Relaxed structures from a DFT study of the reaction O-Hf(MeCp)2(OMe)* + H2O → O-Hf(MeCp)(OH)(OMe)* + MeCpH (co-reactant's ligand exchange; following O-H* + Hf(MeCp)2Me(OMe) → O-Hf(MeCp)2(OMe)* + CH4; the grafted Hf is bonded to one O of the surface) on α-cristobalite SiO2(101) with 4.9 single silanols per nm²

They can include metastable forms and reference structures, such as a clean host or a free molecule. Learned potentials proposed many of the starting structures, and made any amorphous part.

A slab (C13H34HfO66Si32), relaxed in r2SCAN+rVV10 with the first 40 atoms held:
146
Lattice="12.8567 0 0 -2.0524 12.6918 0 0 0 27.5" pbc="T T F"
H 7.08 2.814 6
H 3.353 5.987 6
H -0.375 9.16 6
H 8.755 12.333 6
H 1.73 0.184 6.474
H 10.859 3.357 6.474
H 7.132 6.53 6.474
H 3.405 9.703 6.474
O 5.86 1.102 7.332
O 2.133 4.275 7.332
O 11.262 7.448 7.332
O 7.535 10.621 7.332
Si 6.589 2.542 7.355
Si 2.862 5.715 7.355
Si -0.866 8.888 7.355
Si 8.264 12.061 7.355
Si 2.254 0.295 7.843
O 9.267 0.518 7.773
Si 11.383 3.467 7.843
O 5.539 3.691 7.773
Si 7.656 6.64 7.843
O 1.812 6.864 7.773
Si 3.929 9.813 7.843
O 10.941 10.037 7.773
O 0 2.816 7.898
O 9.129 5.989 7.898
O 5.402 9.162 7.898
O 1.675 12.335 7.898
Si 5.232 0.017 8.345
O 2.383 1.84 8.29
Si 1.505 3.19 8.345
O 11.512 5.013 8.29
Si 10.634 6.363 8.345
O 7.785 8.186 8.29
Si 6.907 9.536 8.345
O 4.058 11.358 8.29
O 7.806 2.577 8.414
O 4.078 5.75 8.414
O 0.351 8.923 8.414
O 9.481 12.096 8.414
Si 9.108 1.72 8.84
Si 5.373 4.89 8.841
O 10.404 2.684 8.864
O 6.682 5.84 8.867
Si 1.656 8.066 8.857
O 2.953 9.026 8.862
Si 10.777 11.237 8.851
O -0.774 12.19 8.864
O 5.28 0.658 9.819
O 1.543 3.843 9.822
O 6.893 10.204 9.818
O 10.624 6.95 9.85
O 8.952 1.114 10.325
O 5.135 4.274 10.314
O 10.556 10.658 10.341
O 1.524 7.497 10.366
O 0.163 2.15 11.24
Si 4.664 0.4 11.281
Si 0.935 3.57 11.287
O 5.645 8.48 11.307
Si 6.332 9.946 11.31
O 1.868 11.66 11.295
Si 10.075 6.79 11.359
O 9.274 5.391 11.515
O 3.623 1.587 11.616
O -0.088 4.753 11.688
O 9.084 8.005 11.709
O 5.264 11.079 11.75
Si 9.491 1.312 11.833
Si 5.724 4.445 11.805
Si -1.71 10.844 11.839
O 7.189 3.764 11.897
Si 2.064 7.702 11.885
O -0.247 10.175 11.924
O 10.964 0.698 12.058
O 3.543 7.092 12.107
O 9.603 2.877 12.225
O 5.902 5.999 12.179
O -1.54 12.411 12.205
Si 12.506 1.073 12.34
O 2.144 9.259 12.297
O 5.846 0.467 12.379
O 2.113 3.574 12.396
Si 8.672 4.184 12.383
O 11.326 6.835 12.381
Si 5.104 7.393 12.382
O 7.558 10.042 12.352
Si 1.248 10.604 12.36
O 8.455 0.553 12.8
Si 3.429 2.71 12.763
O 4.73 3.68 12.832
Si -0.246 5.939 12.78
Si 8.834 9.168 12.82
Si 5.094 12.286 12.824
O 1.05 6.893 12.85
O 10.145 10.12 12.878
O -0.18 1.722 13.829
O 1.164 11.232 13.842
O 5.353 7.932 13.892
O 8.644 4.641 13.957
H 6.283 8.04 14.146
H 0.723 1.708 14.176
O 3.114 2.038 14.203
H 6.807 2.291 14.295
H -0.536 4.366 14.347
O -0.51 5.324 14.267
O 8.424 8.559 14.256
H 1.89 11.678 14.308
O 4.847 11.799 14.324
H 3.752 1.426 14.616
H 8.312 3.975 14.575
H 9.042 7.922 14.704
H 3.21 9.24 14.849
H 9.454 5.919 14.91
H 9.094 1.061 15.064
H 10.822 6.512 15.195
C 7.109 2.068 15.312
O 9.884 6.662 15.371
H 4.702 3.374 15.544
C 8.31 1.41 15.718
O 4.521 0.099 15.793
H 5.779 9.637 15.758
C 2.886 9.254 15.89
H 1.87 9.646 15.93
H 2.503 0.446 16.034
H 2.857 8.215 16.229
Hf 4.431 12.442 16.153
C 6.34 2.346 16.468
C 5.082 3.141 16.535
C 1.278 12.645 16.55
C 5.235 10.097 16.566
C 3.832 10.044 16.732
H 1.014 11.591 16.67
H 5.276 4.087 17.048
C 8.262 1.257 17.114
H 4.295 2.626 17.088
H 3.435 0.405 17.542
C 7.03 1.796 17.573
C 5.785 10.917 17.575
H 9.025 0.809 17.729
H 6.834 11.131 17.708
C 3.522 10.836 17.872
H 2.534 10.99 18.279
C 4.72 11.37 18.395
H 6.706 1.854 18.602
H 4.808 12.006 19.263

A slab (C13H34HfO66Si32), relaxed in r2SCAN+rVV10 with the first 40 atoms held:
146
Lattice="12.8567 0 0 -2.0524 12.6918 0 0 0 27.5" pbc="T T F"
H 7.08 2.814 6
H 3.353 5.987 6
H -0.375 9.16 6
H 8.755 12.333 6
H 1.73 0.184 6.474
H 10.859 3.357 6.474
H 7.132 6.53 6.474
H 3.405 9.703 6.474
O 5.86 1.102 7.332
O 2.133 4.275 7.332
O 11.262 7.448 7.332
O 7.535 10.621 7.332
Si 6.589 2.542 7.355
Si 2.862 5.715 7.355
Si -0.866 8.888 7.355
Si 8.264 12.061 7.355
Si 2.254 0.295 7.843
O 9.267 0.518 7.773
Si 11.383 3.467 7.843
O 5.539 3.691 7.773
Si 7.656 6.64 7.843
O 1.812 6.864 7.773
Si 3.929 9.813 7.843
O 10.941 10.037 7.773
O 0 2.816 7.898
O 9.129 5.989 7.898
O 5.402 9.162 7.898
O 1.675 12.335 7.898
Si 5.232 0.017 8.345
O 2.383 1.84 8.29
Si 1.505 3.19 8.345
O 11.512 5.013 8.29
Si 10.634 6.363 8.345
O 7.785 8.186 8.29
Si 6.907 9.536 8.345
O 4.058 11.358 8.29
O 7.806 2.577 8.414
O 4.078 5.75 8.414
O 0.351 8.923 8.414
O 9.481 12.096 8.414
Si 5.37 4.892 8.838
Si 9.109 1.722 8.85
O 10.408 2.68 8.863
O 6.681 5.837 8.869
Si 1.655 8.066 8.855
O 2.953 9.025 8.862
Si 10.776 11.236 8.851
O -0.774 12.187 8.865
O 5.281 0.646 9.824
O 1.547 3.827 9.828
O 10.666 6.982 9.836
O 6.893 10.175 9.833
O 5.085 4.293 10.309
O 10.539 10.65 10.335
O 8.953 1.168 10.358
O 1.522 7.482 10.358
O 0.22 2.069 11.235
Si 4.675 0.35 11.285
Si 0.954 3.51 11.29
O 9.307 5.27 11.279
Si 10.075 6.699 11.308
O 5.63 8.422 11.3
Si 6.333 9.886 11.321
O 1.893 11.602 11.277
O 3.619 1.52 11.636
O -0.096 4.665 11.7
O 9.04 7.864 11.71
O 7.174 3.748 11.798
Si 5.7 4.408 11.789
Si -1.724 10.785 11.836
O 5.283 11.023 11.783
Si 9.475 1.325 11.882
Si 2.043 7.66 11.885
O -0.247 10.143 11.885
O 10.958 0.731 12.081
O 3.521 7.041 12.112
O 5.89 5.95 12.241
Si 8.644 4.201 12.292
O 2.128 9.211 12.317
Si 1.243 10.567 12.347
O -1.594 12.338 12.265
O 5.857 0.413 12.38
Si 12.513 1.04 12.359
O 9.555 2.878 12.356
O 2.135 3.534 12.395
O 11.275 6.703 12.391
Si 5.079 7.353 12.388
O 7.56 9.925 12.37
O 8.459 0.506 12.819
Si 3.436 2.653 12.773
O 4.745 3.614 12.826
Si -0.261 5.856 12.784
O 1.012 6.844 12.824
Si 8.839 9.044 12.812
O 10.157 9.985 12.846
Si 5.1 12.238 12.85
O -0.146 1.719 13.831
O 8.543 4.848 13.796
O 1.129 11.214 13.815
H 7.802 5.457 13.904
O 5.323 7.911 13.893
H 6.245 8.081 14.136
H 0.757 1.691 14.176
O 3.114 1.998 14.217
O -0.476 5.248 14.279
O 8.452 8.426 14.254
H 1.838 11.651 14.318
O 4.836 11.746 14.344
H 6.827 2.288 14.417
H -0.497 4.289 14.363
H 3.736 1.367 14.631
H 9.096 7.833 14.722
H 3.104 9.162 14.81
H 9.645 5.819 14.986
H 9.06 0.992 15.177
H 10.941 6.52 15.326
C 7.076 1.983 15.424
O 9.988 6.599 15.453
H 4.635 3.244 15.654
O 4.46 0.014 15.769
C 8.262 1.31 15.829
C 2.763 9.174 15.845
H 5.66 9.519 15.751
H 1.756 9.589 15.869
H 2.449 0.404 16.024
H 2.702 8.133 16.175
Hf 4.369 12.346 16.182
C 1.215 12.579 16.53
C 6.282 2.219 16.57
C 5.031 3.024 16.642
C 5.115 9.972 16.561
H 0.928 11.529 16.64
C 3.71 9.937 16.709
H 5.239 3.976 17.138
C 8.185 1.1 17.217
H 4.25 2.526 17.218
H 3.386 0.325 17.526
C 5.667 10.763 17.592
C 6.946 1.626 17.671
H 6.717 10.957 17.743
H 8.933 0.622 17.829
C 3.4 10.713 17.859
H 2.41 10.876 18.257
C 4.599 11.217 18.407
H 6.598 1.647 18.694
H 4.687 11.834 19.288

A slab (C13H34HfO66Si32), relaxed in r2SCAN+rVV10 with the first 40 atoms held:
146
Lattice="12.8567 0 0 -2.0524 12.6918 0 0 0 27.5" pbc="T T F"
H 7.08 2.814 6
H 3.353 5.987 6
H -0.375 9.16 6
H 8.755 12.333 6
H 1.73 0.184 6.474
H 10.859 3.357 6.474
H 7.132 6.53 6.474
H 3.405 9.703 6.474
O 5.86 1.102 7.332
O 2.133 4.275 7.332
O 11.262 7.448 7.332
O 7.535 10.621 7.332
Si 6.589 2.542 7.355
Si 2.862 5.715 7.355
Si -0.866 8.888 7.355
Si 8.264 12.061 7.355
Si 2.254 0.295 7.843
O 9.267 0.518 7.773
Si 11.383 3.467 7.843
O 5.539 3.691 7.773
Si 7.656 6.64 7.843
O 1.812 6.864 7.773
Si 3.929 9.813 7.843
O 10.941 10.037 7.773
O 0 2.816 7.898
O 9.129 5.989 7.898
O 5.402 9.162 7.898
O 1.675 12.335 7.898
Si 5.232 0.017 8.345
O 2.383 1.84 8.29
Si 1.505 3.19 8.345
O 11.512 5.013 8.29
Si 10.634 6.363 8.345
O 7.785 8.186 8.29
Si 6.907 9.536 8.345
O 4.058 11.358 8.29
O 7.806 2.577 8.414
O 4.078 5.75 8.414
O 0.351 8.923 8.414
O 9.481 12.096 8.414
Si 9.108 1.722 8.84
Si 5.373 4.89 8.842
Si 10.776 11.235 8.845
O 10.406 2.681 8.865
O 6.681 5.84 8.867
Si 1.656 8.067 8.852
O 2.953 9.027 8.86
O -0.776 12.19 8.865
O 5.29 0.662 9.816
O 1.51 3.832 9.831
O 6.892 10.192 9.828
O 10.666 6.948 9.852
O 8.944 1.122 10.327
O 5.139 4.276 10.317
O 10.544 10.63 10.322
O 1.522 7.491 10.352
Si 4.661 0.403 11.272
O 0.156 2.165 11.307
Si 0.922 3.596 11.316
Si 10.091 6.733 11.343
O 5.625 8.465 11.304
Si 6.325 9.923 11.317
O 1.849 11.674 11.271
O 9.281 5.33 11.404
O 3.63 1.598 11.601
O -0.08 4.782 11.741
O 9.073 7.943 11.673
Si 9.482 1.303 11.836
Si 5.715 4.441 11.812
Si -1.702 10.809 11.81
O 5.275 11.062 11.78
O 7.18 3.759 11.922
Si 2.052 7.713 11.87
O -0.238 10.146 11.883
O 10.952 0.676 12.05
O 3.52 7.071 12.093
O 5.892 5.994 12.197
O 2.18 9.278 12.248
O -1.547 12.378 12.162
Si 12.497 1.032 12.338
O 9.598 2.864 12.254
Si 1.251 10.599 12.329
O 5.839 0.45 12.376
O 2.127 3.586 12.395
Si 8.674 4.186 12.354
O 11.262 6.757 12.448
Si 5.073 7.381 12.378
O 7.555 9.978 12.368
O 8.449 0.543 12.803
Si 3.426 2.707 12.759
O 4.731 3.672 12.843
O 1.01 6.973 12.836
Si 8.852 9.112 12.768
O 10.155 10.068 12.846
Si 5.086 12.28 12.839
Si -0.239 5.952 12.875
O 1.136 11.213 13.812
O -0.22 1.573 13.876
O 8.707 4.726 13.902
O 5.303 7.929 13.89
H 0.681 1.725 14.192
O 3.105 2.007 14.185
H 6.228 8.024 14.156
O 8.474 8.471 14.223
H 1.842 11.656 14.312
O 4.833 11.816 14.345
H 6.511 2.38 14.403
O -0.298 5.421 14.377
H 8.047 4.348 14.496
H 3.716 1.35 14.571
H 9.059 7.79 14.566
H 11.422 2.704 14.735
H 11.963 4.698 14.695
H 10.192 3.655 14.753
H 3.171 9.237 14.837
H 8.885 1.236 14.991
O 11.018 3.448 15.212
C 6.874 2.126 15.392
C 8.126 1.519 15.701
O 4.441 0.048 15.754
H 5.728 9.658 15.767
H 4.226 2.976 15.923
C 2.838 9.244 15.875
H 1.82 9.631 15.907
H 2.429 0.428 16.005
H 2.808 8.204 16.207
Hf 4.354 12.448 16.166
C 1.197 12.613 16.516
C 6.16 2.31 16.605
C 5.174 10.106 16.576
H 0.92 11.562 16.636
C 3.771 10.036 16.729
C 4.87 3.032 16.796
H 5.07 4.09 16.987
C 8.17 1.296 17.087
H 3.366 0.372 17.506
H 8.994 0.865 17.633
C 6.945 1.757 17.64
C 5.708 10.928 17.594
H 4.322 2.649 17.658
H 6.752 11.156 17.737
C 3.443 10.821 17.869
H 2.45 10.964 18.266
C 4.63 11.365 18.406
H 6.678 1.756 18.687
H 4.704 11.994 19.279

A slab (C13H34HfO66Si32), relaxed in r2SCAN+rVV10 with the first 40 atoms held:
146
Lattice="12.8567 0 0 -2.0524 12.6918 0 0 0 27.5" pbc="T T F"
H 7.08 2.814 6
H 3.353 5.987 6
H -0.375 9.16 6
H 8.755 12.333 6
H 1.73 0.184 6.474
H 10.859 3.357 6.474
H 7.132 6.53 6.474
H 3.405 9.703 6.474
O 5.86 1.102 7.332
O 2.133 4.275 7.332
O 11.262 7.448 7.332
O 7.535 10.621 7.332
Si 6.589 2.542 7.355
Si 2.862 5.715 7.355
Si -0.866 8.888 7.355
Si 8.264 12.061 7.355
Si 2.254 0.294 7.843
O 9.266 0.518 7.774
Si 11.383 3.467 7.843
O 5.539 3.691 7.774
Si 7.656 6.64 7.843
O 1.812 6.864 7.774
Si 3.929 9.813 7.843
O 10.942 10.037 7.774
O 0 2.816 7.898
O 9.129 5.989 7.898
O 5.402 9.162 7.898
O 1.675 12.335 7.898
Si 5.232 0.017 8.345
O 2.383 1.84 8.29
Si 1.505 3.19 8.345
O 11.512 5.013 8.29
Si 10.634 6.363 8.345
O 7.785 8.186 8.29
Si 6.907 9.536 8.345
O 4.058 11.358 8.29
O 7.806 2.577 8.414
O 4.078 5.75 8.414
O 0.351 8.923 8.414
O 9.48 12.096 8.414
Si 9.109 1.72 8.844
Si 5.377 4.89 8.847
Si 10.778 11.238 8.844
O 10.406 2.681 8.863
O 6.679 5.847 8.866
Si 1.648 8.065 8.856
O 2.954 9.016 8.865
O -0.774 12.191 8.865
O 5.267 0.65 9.824
O 1.569 3.839 9.82
O 10.64 7.013 9.825
O 6.892 10.149 9.847
O 8.955 1.124 10.335
O 5.201 4.27 10.33
O 10.551 10.656 10.327
O 1.433 7.501 10.355
O 0.161 2.133 11.205
Si 4.671 0.391 11.295
Si 0.926 3.556 11.266
O 9.228 5.361 11.27
Si 10.023 6.777 11.294
Si 6.314 9.935 11.345
O 1.915 11.631 11.337
O 5.504 8.532 11.375
O 3.611 1.566 11.63
O -0.11 4.737 11.622
O 9.02 7.962 11.711
O 5.319 11.146 11.746
Si 9.498 1.347 11.84
Si 5.714 4.471 11.848
Si -1.71 10.843 11.819
Si 1.97 7.655 11.877
O -0.246 10.178 11.896
O 3.441 7.007 12.004
O 10.963 0.72 12.078
O 7.189 3.844 12.085
O 9.628 2.924 12.183
O 5.842 6.035 12.208
O -1.544 12.407 12.195
Si 12.515 1.074 12.328
Si 8.728 4.25 12.327
O 2.098 9.2 12.332
O 5.864 0.506 12.376
O 2.081 3.555 12.402
O 11.22 6.749 12.379
Si 4.965 7.388 12.383
O 7.525 9.953 12.413
Si 1.244 10.577 12.377
O 8.461 0.625 12.833
Si 3.406 2.7 12.765
O 4.691 3.689 12.832
Si -0.336 5.873 12.753
O 0.953 6.843 12.848
Si 8.855 9.131 12.836
O 10.136 10.115 12.836
Si 5.116 12.335 12.83
O -0.128 1.738 13.807
O 8.88 4.84 13.854
O 5.114 7.88 13.917
O 1.133 11.202 13.857
H 0.777 1.682 14.145
H 9.788 5.007 14.15
O 3.092 2.032 14.21
O -0.71 5.153 14.171
H -0.366 4.263 14.301
O 8.765 8.563 14.338
H 1.844 11.651 14.344
O 4.852 11.817 14.317
H 6.924 2.333 14.399
H 5.703 7.323 14.457
H 3.727 1.412 14.614
H 8.111 7.897 14.603
H 7.674 5.782 14.729
H 3.01 9.112 14.903
H 9.123 1.027 15.237
O 7.119 6.452 15.185
C 7.136 2.029 15.416
H 4.822 3.461 15.548
H 5.587 9.529 15.589
O 4.496 0.031 15.796
C 8.304 1.35 15.862
C 2.711 9.218 15.944
H 1.731 9.693 15.974
H 2.487 0.403 16.082
H 7.179 6.252 16.122
Hf 4.41 12.379 16.162
H 2.6 8.21 16.353
C 6.304 2.271 16.53
C 5.046 3.072 16.539
C 5.126 9.98 16.455
C 1.274 12.61 16.588
C 3.739 9.973 16.72
H 1.004 11.563 16.747
H 4.182 2.498 16.875
C 8.18 1.149 17.248
H 5.152 3.922 17.219
C 5.778 10.754 17.442
H 6.84 10.938 17.498
H 3.462 0.395 17.565
C 6.926 1.678 17.657
H 8.903 0.668 17.887
C 3.539 10.752 17.895
C 4.79 11.22 18.347
H 2.587 10.935 18.372
H 6.542 1.697 18.667
H 4.962 11.834 19.218

A slab (C13H32HfO65Si32), relaxed in r2SCAN+rVV10 with the first 40 atoms held:
143
Lattice="12.8567 0 0 -2.0524 12.6918 0 0 0 27.5" pbc="T T F"
H 7.08 2.814 6
H 3.353 5.987 6
H -0.375 9.16 6
H 8.755 12.333 6
H 1.73 0.184 6.474
H 10.859 3.357 6.474
H 7.132 6.53 6.474
H 3.405 9.703 6.474
O 5.86 1.102 7.332
O 2.133 4.275 7.332
O 11.262 7.448 7.332
O 7.535 10.621 7.332
Si 6.589 2.542 7.355
Si 2.862 5.715 7.355
Si -0.866 8.888 7.355
Si 8.264 12.061 7.355
Si 2.254 0.294 7.843
O 9.266 0.518 7.774
Si 11.383 3.467 7.843
O 5.539 3.691 7.774
Si 7.656 6.64 7.843
O 1.812 6.864 7.774
Si 3.929 9.813 7.843
O 10.942 10.037 7.774
O 0 2.816 7.898
O 9.129 5.989 7.898
O 5.402 9.162 7.898
O 1.675 12.335 7.898
Si 5.232 0.017 8.345
O 2.383 1.84 8.29
Si 1.505 3.19 8.345
O 11.512 5.013 8.29
Si 10.634 6.363 8.345
O 7.785 8.186 8.29
Si 6.907 9.536 8.345
O 4.058 11.358 8.29
O 7.806 2.577 8.414
O 4.078 5.75 8.414
O 0.351 8.923 8.414
O 9.48 12.096 8.414
Si 9.109 1.723 8.844
Si 5.373 4.89 8.843
O 10.408 2.68 8.864
O 6.68 5.842 8.866
Si 1.654 8.066 8.856
O 2.953 9.024 8.862
Si 10.776 11.237 8.851
O -0.774 12.188 8.866
O 5.269 0.649 9.824
O 1.543 3.833 9.825
O 10.675 6.969 9.84
O 6.886 10.183 9.832
O 8.942 1.15 10.341
O 5.143 4.27 10.316
O 10.538 10.661 10.339
O 1.501 7.497 10.361
O 0.155 2.131 11.241
Si 4.638 0.398 11.282
Si 0.912 3.562 11.28
O 9.227 5.343 11.316
Si 10.055 6.735 11.307
O 5.552 8.489 11.303
Si 6.292 9.93 11.313
O 1.832 11.662 11.297
O 3.603 1.592 11.611
O -0.119 4.748 11.647
O 9.05 7.951 11.64
Si 5.697 4.455 11.819
Si -1.749 10.832 11.846
O 5.263 11.094 11.754
Si 9.459 1.348 11.858
Si 1.997 7.696 11.894
O -0.284 10.175 11.939
O 7.162 3.787 11.964
O 10.929 0.727 12.085
O 3.469 7.072 12.133
O 5.851 6.017 12.177
O -1.604 12.391 12.244
O 9.566 2.906 12.286
O 2.102 9.255 12.301
O 5.813 0.458 12.387
Si 12.477 1.078 12.356
O 2.081 3.571 12.399
Si 8.665 4.245 12.352
O 11.219 6.724 12.426
Si 5.028 7.395 12.381
O 7.51 9.962 12.379
Si 1.214 10.606 12.366
O 8.422 0.576 12.811
Si 3.399 2.712 12.762
O 4.692 3.692 12.834
Si -0.296 5.885 12.795
O 0.95 6.911 12.838
Si 8.81 9.091 12.761
Si 5.073 12.296 12.831
O 10.098 10.065 12.856
O -0.203 1.742 13.837
O 8.744 4.928 13.831
O 1.134 11.237 13.846
O 5.281 7.938 13.891
H 6.213 8.016 14.141
H 0.704 1.773 14.169
O 3.088 2.034 14.199
O 8.44 8.39 14.19
H 6.828 2.33 14.329
H -0.636 4.263 14.28
O -0.43 5.202 14.257
H 1.858 11.683 14.314
O 4.831 11.8 14.33
H 8.891 7.562 14.391
H 3.727 1.421 14.609
H 8.54 4.36 14.58
H 3.131 9.25 14.845
H 9.083 1.069 15.115
C 7.097 2.072 15.346
H 4.705 3.395 15.546
H 5.708 9.614 15.733
O 4.492 0.087 15.792
C 8.289 1.407 15.762
C 2.818 9.256 15.889
H 1.806 9.655 15.943
H 2.478 0.455 16.041
H 2.786 8.214 16.219
Hf 4.401 12.435 16.159
C 6.307 2.33 16.49
C 5.046 3.122 16.542
C 5.179 10.074 16.552
C 1.25 12.645 16.552
C 3.777 10.033 16.729
H 0.977 11.592 16.672
H 4.235 2.587 17.04
H 5.217 4.046 17.101
C 8.217 1.232 17.155
H 3.416 0.401 17.545
C 6.978 1.765 17.601
C 5.746 10.882 17.561
H 6.798 11.086 17.686
H 8.969 0.772 17.775
C 3.485 10.822 17.875
H 2.502 10.986 18.289
C 4.692 11.342 18.392
H 6.636 1.806 18.625
H 4.794 11.97 19.262

A slab (C7H26HfO66Si32), relaxed in r2SCAN+rVV10 with the first 40 atoms held:
132
Lattice="12.8567 0 0 -2.0524 12.6918 0 0 0 27.5" pbc="T T F"
H 7.08 2.814 6
H 3.353 5.987 6
H -0.375 9.16 6
H 8.755 12.333 6
H 1.73 0.184 6.474
H 10.859 3.357 6.474
H 7.132 6.53 6.474
H 3.405 9.703 6.474
O 5.86 1.102 7.332
O 2.133 4.275 7.332
O 11.262 7.448 7.332
O 7.535 10.621 7.332
Si 6.589 2.542 7.355
Si 2.862 5.715 7.355
Si -0.866 8.888 7.355
Si 8.264 12.061 7.355
Si 2.254 0.295 7.843
O 9.267 0.518 7.773
Si 11.383 3.467 7.843
O 5.539 3.691 7.773
Si 7.656 6.64 7.843
O 1.812 6.864 7.773
Si 3.929 9.813 7.843
O 10.941 10.037 7.773
O 0 2.816 7.898
O 9.129 5.989 7.898
O 5.402 9.162 7.898
O 1.675 12.335 7.898
Si 5.232 0.017 8.345
O 2.383 1.84 8.29
Si 1.505 3.19 8.345
O 11.512 5.013 8.29
Si 10.634 6.363 8.345
O 7.785 8.186 8.29
Si 6.907 9.536 8.345
O 4.058 11.358 8.29
O 7.806 2.577 8.414
O 4.078 5.75 8.414
O 0.351 8.923 8.414
O 9.481 12.096 8.414
Si 9.108 1.723 8.847
Si 1.643 8.064 8.849
O 10.408 2.679 8.862
Si 5.377 4.89 8.855
O 6.678 5.849 8.863
O 2.954 9.012 8.867
Si 10.782 11.238 8.852
O -0.773 12.194 8.864
O 5.262 0.649 9.824
O 1.557 3.842 9.819
O 10.661 7.024 9.817
O 6.896 10.122 9.853
O 8.95 1.155 10.35
O 5.206 4.291 10.346
O 1.367 7.501 10.335
O 10.598 10.673 10.355
O 0.153 2.139 11.215
O 9.202 5.377 11.224
Si 4.644 0.396 11.286
Si 0.91 3.569 11.263
Si 10.017 6.774 11.268
Si 6.304 9.959 11.348
O 1.861 11.645 11.312
O 5.51 8.56 11.484
O 3.582 1.573 11.61
O -0.137 4.746 11.61
O 9.016 7.979 11.654
O 5.335 11.21 11.669
Si 1.943 7.635 11.84
Si 9.469 1.405 11.863
Si 5.694 4.502 11.878
O 3.406 6.965 11.871
Si -1.712 10.868 11.869
O -0.242 10.239 12.047
O 10.931 0.766 12.108
O 7.176 3.9 12.117
O 9.604 2.977 12.213
O 5.798 6.066 12.246
O 2.103 9.179 12.295
O -1.595 12.43 12.266
O 5.825 0.505 12.378
Si 12.481 1.115 12.359
O 2.067 3.587 12.395
Si 8.713 4.317 12.352
O 11.192 6.757 12.379
Si 4.873 7.387 12.412
O 7.531 10.014 12.408
Si 1.299 10.577 12.4
Si 3.382 2.709 12.747
Si -0.358 5.877 12.746
O 8.42 0.685 12.848
O 4.66 3.694 12.832
O 0.931 6.849 12.838
Si 8.83 9.13 12.776
Si 5.104 12.366 12.786
O 10.119 10.098 12.855
O -0.163 1.811 13.822
O 8.922 4.992 13.825
O 4.7 7.8 13.949
O 1.471 11.229 13.878
H 0.744 1.781 14.158
O 3.047 1.981 14.171
H 9.833 4.982 14.151
O -0.721 5.16 14.166
O 8.571 8.448 14.241
O 4.884 11.737 14.233
H 3.373 1.079 14.273
H -0.393 4.262 14.291
H 8.66 7.488 14.287
H 5.368 8.278 14.488
H 2.084 10.79 14.502
H 7.856 1.614 15.318
H 7.096 9.11 15.338
H 2.658 7.895 15.508
O 6.171 9.307 15.546
H 6.116 1.633 15.605
H 1.268 8.992 15.666
O 3.122 9.885 15.746
Hf 4.871 10.722 15.882
C 2.28 8.783 16.021
C 7.09 1.571 16.092
H 7.199 2.458 16.72
H 7.334 12.537 16.742
C 7.222 0.332 16.915
H 2.236 8.593 17.097
C 6.366 12.3 17.16
C 4.132 12.358 17.613
H 3.09 12.647 17.611
C 6.071 11.213 18.021
C 4.685 11.243 18.298
H 6.774 10.472 18.368
H 4.141 10.543 18.916
